Relaxed structures: R-3c Al2O3(0001) on Fm-3m ThO2(111)

3 cells of Al2O3(0001) on 4 of ThO2(111), with [01-10] along [10-1]; the film is strained by −3.9% and −3.9% in the plane and +2.1% along its normal. The learned potential PET-MAD placed the film on the substrate, for up to three pairs of terminations. DFT then relaxed up to 6 Å on each side of the interface, with the rest of the substrate held and the rest of the film rigid, and the same atoms of each slab alone.

The interface (48 Al, 120 O and 24 Th atoms), relaxed in r2SCAN+rVV10:
192
Lattice="7.9049 0 0 -3.9524 6.8458 0 0 0 50.4" pbc="T T F"
O 3.948 0.001 7.402
O 7.9 0.001 7.402
O 1.972 3.424 7.402
O 5.924 3.424 7.402
Th 1.973 1.14 8.137
Th 5.926 1.14 8.137
Th -0.003 4.563 8.137
Th 3.95 4.563 8.137
O -0.001 2.284 8.978
O 3.951 2.284 8.978
O -1.977 5.707 8.978
O 1.975 5.707 8.978
O 1.976 1.141 10.488
O 5.929 1.141 10.488
O 0 4.563 10.488
O 3.953 4.563 10.488
Th -0.002 2.282 11.306
Th 3.95 2.282 11.306
Th -1.978 5.705 11.306
Th 1.974 5.705 11.306
O 0 0 12.123
O 3.952 0 12.123
O -1.976 3.423 12.123
O 1.976 3.423 12.123
O 0 2.282 13.736
O 3.952 2.282 13.736
O -1.976 5.705 13.736
O 1.976 5.705 13.736
Th 0 0 14.543
Th 3.952 0 14.543
Th -1.976 3.423 14.543
Th 1.976 3.423 14.543
O 1.976 1.141 15.35
O 5.929 1.141 15.35
O 0 4.564 15.35
O 3.952 4.564 15.35
O 0 0 16.964
O 3.952 0 16.964
O -1.976 3.423 16.964
O 1.976 3.423 16.964
Th 1.976 1.141 17.77
Th 5.929 1.141 17.77
Th 0 4.564 17.77
Th 3.952 4.564 17.77
O 0 2.282 18.577
O 3.952 2.282 18.577
O -1.976 5.705 18.577
O 1.976 5.705 18.577
O 1.916 1.167 20.192
O 5.983 1.175 20.189
O -0.001 4.5 20.194
O 3.954 4.565 20.19
Th 3.955 2.248 20.994
Th -0.003 2.281 20.987
Th -1.951 5.725 20.998
Th 1.943 5.718 21
O 3.955 0.004 21.505
O 2.009 3.417 21.868
O 5.912 3.443 21.877
O 3.925 6.821 21.881
O 4.064 2.034 23.425
O 0.002 2.285 23.435
O 1.66 5.695 23.417
O -1.821 5.963 23.403
Th 5.827 3.262 24.173
Th 1.919 3.573 24.163
Th -3.764 6.836 24.182
O 3.959 4.569 24.417
Th -0.01 6.833 24.643
O 6.14 0.797 25.122
O 2.133 1.478 25.131
O -0.439 4.544 25.138
Al 6.443 0.142 26.825
Al 2.533 2.085 26.83
Al -1.157 4.587 26.834
O 2.612 3.801 27.08
O 5.229 3.795 27.092
O 3.93 6.063 27.089
O 4.064 1.411 27.178
O 1.135 6.005 27.169
O -1.331 6.249 27.184
O 1.13 1.505 27.477
O 6.629 1.643 27.481
O 0.049 3.664 27.48
Al 5.244 2.329 28.219
Al 1.336 4.522 28.213
Al -2.717 6.811 28.223
Al 3.925 4.553 28.259
Al -0.031 6.834 28.485
Al -0.032 2.274 28.617
O 3.979 3.011 29.364
O 2.557 5.275 29.359
O -2.676 5.375 29.369
O 0.059 0.679 29.548
O 2.537 0.67 29.489
O 5.204 0.849 29.485
O -1.457 2.992 29.549
O 1.306 3.149 29.545
O 0.073 5.294 29.488
Al 2.627 2.269 30.362
Al -1.357 4.576 30.363
Al 2.59 6.816 30.361
Al 1.279 0.001 30.809
Al 5.252 2.272 30.808
Al 1.28 4.542 30.807
O 6.555 1.4 31.687
O 1.382 1.566 31.686
O 3.826 1.567 31.686
O 2.603 3.682 31.687
O -0.126 3.849 31.686
O 5.335 3.848 31.686
O -1.35 5.964 31.687
O 1.382 6.13 31.686
O 3.826 6.13 31.686
Al -0.031 2.272 32.572
Al 3.921 4.553 32.572
Al -0.031 6.836 32.572
Al 2.604 2.272 33.004
Al -1.348 4.553 33.004
Al 2.604 6.835 33.004
O 2.7 0.695 33.889
O 5.143 0.696 33.888
O -0.03 0.861 33.889
O -1.253 2.977 33.889
O 1.19 2.978 33.888
O 3.922 3.143 33.889
O -2.762 5.26 33.888
O 2.699 5.258 33.889
O -0.03 5.425 33.889
Al 5.239 2.271 34.776
Al 1.287 4.553 34.776
Al -2.666 6.835 34.776
Al -0.031 2.272 35.206
Al 3.922 4.554 35.206
Al -0.031 6.836 35.206
O 1.285 1.4 36.092
O 4.017 1.566 36.092
O 6.461 1.567 36.092
O 5.238 3.682 36.092
O 0.065 3.848 36.092
O 2.509 3.849 36.092
O 1.285 5.964 36.092
O -1.444 6.13 36.092
O 4.017 6.13 36.092
Al 2.604 2.272 36.977
Al -1.349 4.553 36.977
Al 2.604 6.836 36.977
Al 5.239 2.272 37.41
Al 1.287 4.553 37.41
Al -2.666 6.835 37.41
O -0.127 0.696 38.294
O 5.334 0.695 38.295
O 2.605 0.861 38.294
O 1.382 2.977 38.295
O 3.825 2.978 38.294
O -1.348 3.143 38.294
O -2.571 5.258 38.295
O -0.127 5.26 38.294
O 2.605 5.425 38.294
Al -0.031 2.271 39.185
Al 3.922 4.553 39.185
Al -0.031 6.835 39.185
Al 2.605 2.272 39.604
Al -1.348 4.553 39.604
Al 2.605 6.835 39.604
O 3.929 1.419 40.505
O 1.205 1.551 40.505
O 6.633 1.563 40.505
O -0.023 3.701 40.505
O 2.68 3.845 40.505
O 5.157 3.833 40.505
O 3.929 5.983 40.505
O -1.272 6.127 40.505
O 1.205 6.115 40.505
Al 5.239 2.272 41.526
Al 1.287 4.554 41.526
Al -2.666 6.836 41.526
Al -0.031 2.272 41.76
Al 3.922 4.554 41.76
Al -0.031 6.836 41.76
O 2.567 0.632 42.712
O 0.089 0.776 42.709
O 5.155 0.841 42.71
O -1.386 2.914 42.712
O 1.203 3.123 42.71
O 4.041 3.058 42.709
O 2.567 5.196 42.712
O 0.089 5.34 42.709
O -2.749 5.405 42.71
Al 2.603 2.271 42.99
Al -1.349 4.553 42.99
Al 2.603 6.835 42.99

The strained slab of R-3c Al2O3(0001) alone (48 Al and 72 O atoms), relaxed in r2SCAN+rVV10:
120
Lattice="7.9049 0 0 -3.9524 6.8458 0 0 0 30.24" pbc="T T F"
Al 6.571 0.016 7.134
Al 2.619 2.298 7.134
Al -1.334 4.58 7.134
O 4.02 1.448 7.397
O 1.181 1.509 7.397
O 6.607 1.655 7.397
O 0.068 3.729 7.397
O 5.134 3.791 7.397
O 2.655 3.937 7.397
O 4.02 6.011 7.397
O 1.181 6.073 7.397
O -1.298 6.219 7.397
Al 1.301 0.016 8.346
Al 5.254 2.298 8.346
Al 1.301 4.58 8.346
Al 3.936 0.016 8.581
Al -0.016 2.298 8.581
Al 3.936 4.58 8.581
O 0.066 0.736 9.602
O 2.542 0.726 9.602
O 5.248 0.868 9.602
O -1.41 3.008 9.602
O 4.019 3.018 9.602
O 1.295 3.151 9.602
O 0.066 5.3 9.602
O 2.542 5.289 9.602
O -2.657 5.432 9.602
Al 6.571 0.016 10.507
Al 2.619 2.298 10.507
Al -1.334 4.58 10.507
Al 1.301 0.016 10.928
Al 5.254 2.298 10.928
Al 1.301 4.58 10.928
O 6.57 1.427 11.817
O 1.397 1.592 11.817
O 3.841 1.593 11.816
O 2.618 3.709 11.817
O -0.111 3.875 11.816
O 5.35 3.874 11.817
O -1.335 5.991 11.817
O 1.397 6.156 11.817
O 3.841 6.157 11.816
Al 3.936 0.016 12.702
Al -0.016 2.298 12.702
Al 3.936 4.58 12.702
Al 6.572 0.016 13.134
Al 2.619 2.298 13.134
Al -1.333 4.58 13.134
O 2.715 0.721 14.02
O 5.158 0.722 14.018
O -0.015 0.887 14.019
O -1.238 3.003 14.02
O 1.205 3.004 14.018
O 3.937 3.169 14.019
O -2.747 5.286 14.018
O 2.715 5.285 14.02
O -0.015 5.451 14.019
Al 1.302 0.016 14.906
Al 5.254 2.298 14.906
Al 1.302 4.58 14.906
Al 3.937 0.016 15.336
Al -0.016 2.298 15.336
Al 3.937 4.58 15.336
O 1.3 1.427 16.223
O 4.032 1.592 16.223
O 6.476 1.593 16.222
O 5.253 3.709 16.223
O 0.08 3.874 16.223
O 2.524 3.875 16.222
O 1.3 5.991 16.223
O -1.429 6.157 16.222
O 4.032 6.156 16.223
Al 6.571 0.016 17.108
Al 2.619 2.298 17.108
Al -1.334 4.58 17.108
Al 1.302 0.016 17.54
Al 5.254 2.298 17.54
Al 1.302 4.58 17.54
O -0.112 0.722 18.424
O 5.349 0.721 18.425
O 2.62 0.887 18.425
O 1.397 3.003 18.425
O 3.84 3.004 18.424
O -1.333 3.169 18.425
O -2.555 5.285 18.425
O -0.112 5.286 18.424
O 2.62 5.451 18.425
Al 3.937 0.016 19.315
Al -0.015 2.298 19.315
Al 3.937 4.58 19.315
Al 6.572 0.016 19.734
Al 2.62 2.298 19.734
Al -1.333 4.58 19.734
O 3.944 1.446 20.635
O 1.22 1.577 20.636
O 6.648 1.589 20.635
O -0.008 3.728 20.635
O 2.695 3.871 20.635
O 5.172 3.859 20.636
O 3.944 6.01 20.635
O 1.22 6.141 20.636
O -1.257 6.153 20.635
Al 1.302 0.016 21.657
Al 5.254 2.298 21.657
Al 1.302 4.58 21.657
Al 3.937 0.016 21.89
Al -0.016 2.298 21.89
Al 3.937 4.58 21.89
O 2.582 0.658 22.842
O 0.104 0.802 22.839
O 5.171 0.867 22.84
O -1.37 2.94 22.842
O 1.218 3.149 22.84
O 4.056 3.084 22.839
O 2.582 5.222 22.842
O -2.734 5.431 22.84
O 0.104 5.366 22.839
Al 6.571 0.015 23.12
Al 2.618 2.297 23.12
Al -1.334 4.579 23.12
